Relaxed surfaces of MgSiRu (P4/nmm)

Miller indices refer to the conventional cell with roughly a = 4.0 Å, c = 6.0 Å. A slab's termination, or an adsorbate's site, needn't be the most stable one. Unless it was free, the lattice is the bulk crystal's, which may come from another functional.

A (001) slab (4 Mg, 4 Ru and 4 Si atoms), relaxed in RPBE:
12
Lattice="4.1555 0 0 0 4.1555 0 0 0 24.3391" pbc="T T F"
Mg 3.117 3.117 7.394
Si 1.039 1.039 7.956
Ru 3.117 1.039 9.158
Ru 1.039 3.117 9.158
Si 3.117 3.117 10.421
Mg 1.039 1.039 11.126
Mg 3.117 3.117 13.213
Si 1.039 1.039 13.918
Ru 3.117 1.039 15.181
Ru 1.039 3.117 15.181
Si 3.117 3.117 16.383
Mg 1.039 1.039 16.945

A (001) slab with H added as an adsorbate (1 H, 8 Mg, 8 Ru and 8 Si atoms), relaxed in RPBE with the first 14 atoms held:
25
Lattice="4.1555 4.1555 0 -4.1555 4.1555 0 0 0 24.3391" pbc="T T F"
Mg -1.039 3.117 6.144
Mg 3.117 3.117 6.144
Si 1.039 1.039 6.706
Si 1.039 5.194 6.706
Ru -1.039 1.039 7.908
Ru -3.117 3.117 7.908
Ru 1.039 3.117 7.908
Ru -1.039 5.194 7.908
Si -1.039 3.117 9.171
Si 3.117 3.117 9.171
Mg 1.039 1.039 9.876
Mg 1.039 5.194 9.876
Mg -1.039 3.117 11.963
Mg 3.117 3.117 11.963
Si 1.038 1.038 12.69
Si 1.039 5.195 12.69
Ru -1.039 1.05 13.938
Ru -3.105 3.117 13.938
Ru 1.027 3.117 13.936
Ru -1.039 5.183 13.936
Si 3.116 3.116 15.128
Si -1.038 3.117 15.186
Mg 1.04 1.04 15.67
Mg 1.038 5.194 15.669
H 3.114 3.114 16.69

A (001) slab with H added as an adsorbate (1 H, 8 Mg, 8 Ru and 8 Si atoms), relaxed in RPBE with the first 14 atoms held:
25
Lattice="4.1555 4.1555 0 -4.1555 4.1555 0 0 0 24.3391" pbc="T T F"
Mg -1.039 3.117 6.144
Mg 3.117 3.117 6.144
Si 1.039 1.039 6.706
Si 1.039 5.194 6.706
Ru -1.039 1.039 7.908
Ru -3.117 3.117 7.908
Ru 1.039 3.117 7.908
Ru -1.039 5.194 7.908
Si -1.039 3.117 9.171
Si 3.117 3.117 9.171
Mg 1.039 1.039 9.876
Mg 1.039 5.194 9.876
Mg -1.039 3.117 11.963
Mg 3.117 3.117 11.963
Si 1.039 1.039 12.693
Si 1.039 5.194 12.7
Ru -1.029 1.039 13.936
Ru -3.117 3.126 13.936
Ru 1.039 3.107 13.936
Ru -1.049 5.194 13.936
Si -1.039 3.117 15.072
Si 3.117 3.117 15.072
Mg 1.039 5.194 15.73
Mg 1.039 1.039 16.033
H 1.039 1.039 17.777

A (001) slab with CH3 added as an adsorbate (1 C, 3 H, 8 Mg, 8 Ru and 8 Si atoms), relaxed in RPBE with the first 14 atoms held:
28
Lattice="4.1555 4.1555 0 -4.1555 4.1555 0 0 0 24.3391" pbc="T T F"
Mg -1.039 3.117 6.144
Mg 3.117 3.117 6.144
Si 1.039 1.039 6.706
Si 1.039 5.194 6.706
Ru -1.039 1.039 7.908
Ru -3.117 3.117 7.908
Ru 1.039 3.117 7.908
Ru -1.039 5.194 7.908
Si -1.039 3.117 9.171
Si 3.117 3.117 9.171
Mg 1.039 1.039 9.876
Mg 1.039 5.194 9.876
Mg -1.039 3.117 11.963
Mg 3.117 3.117 11.963
Si -3.115 5.193 12.688
Si 1.04 5.194 12.688
Ru -1.038 1.045 13.938
Ru -3.111 3.116 13.939
Ru 1.032 3.116 13.937
Ru -1.038 5.189 13.939
Si -1.04 3.117 15.182
Si 3.112 3.118 15.164
Mg 1.038 1.043 15.642
Mg 1.041 5.19 15.642
C 3.098 3.123 17.174
H 2.491 3.936 17.614
H -1.447 6.336 17.605
H -0.041 7.399 17.596

A (001) slab with CH3 added as an adsorbate (1 C, 3 H, 8 Mg, 8 Ru and 8 Si atoms), relaxed in RPBE with the first 14 atoms held:
28
Lattice="4.1555 4.1555 0 -4.1555 4.1555 0 0 0 24.3391" pbc="T T F"
Mg -1.039 3.117 6.144
Mg 3.117 3.117 6.144
Si 1.039 1.039 6.706
Si 1.039 5.194 6.706
Ru -1.039 1.039 7.908
Ru -3.117 3.117 7.908
Ru 1.039 3.117 7.908
Ru -1.039 5.194 7.908
Si -1.039 3.117 9.171
Si 3.117 3.117 9.171
Mg 1.039 1.039 9.876
Mg 1.039 5.194 9.876
Mg -1.039 3.117 11.963
Mg 3.117 3.117 11.963
Si 1.039 1.04 12.687
Si 1.039 5.196 12.701
Ru -1.026 1.04 13.936
Ru -3.116 3.13 13.936
Ru 1.039 3.106 13.934
Ru -1.051 5.195 13.935
Si -1.039 3.118 15.07
Si 3.116 3.118 15.07
Mg 1.039 5.194 15.708
Mg -3.115 5.193 16.077
C 1.048 1.07 18.221
H 0.283 1.756 18.624
H -2.138 5.559 18.627
H -3.311 4.233 18.656
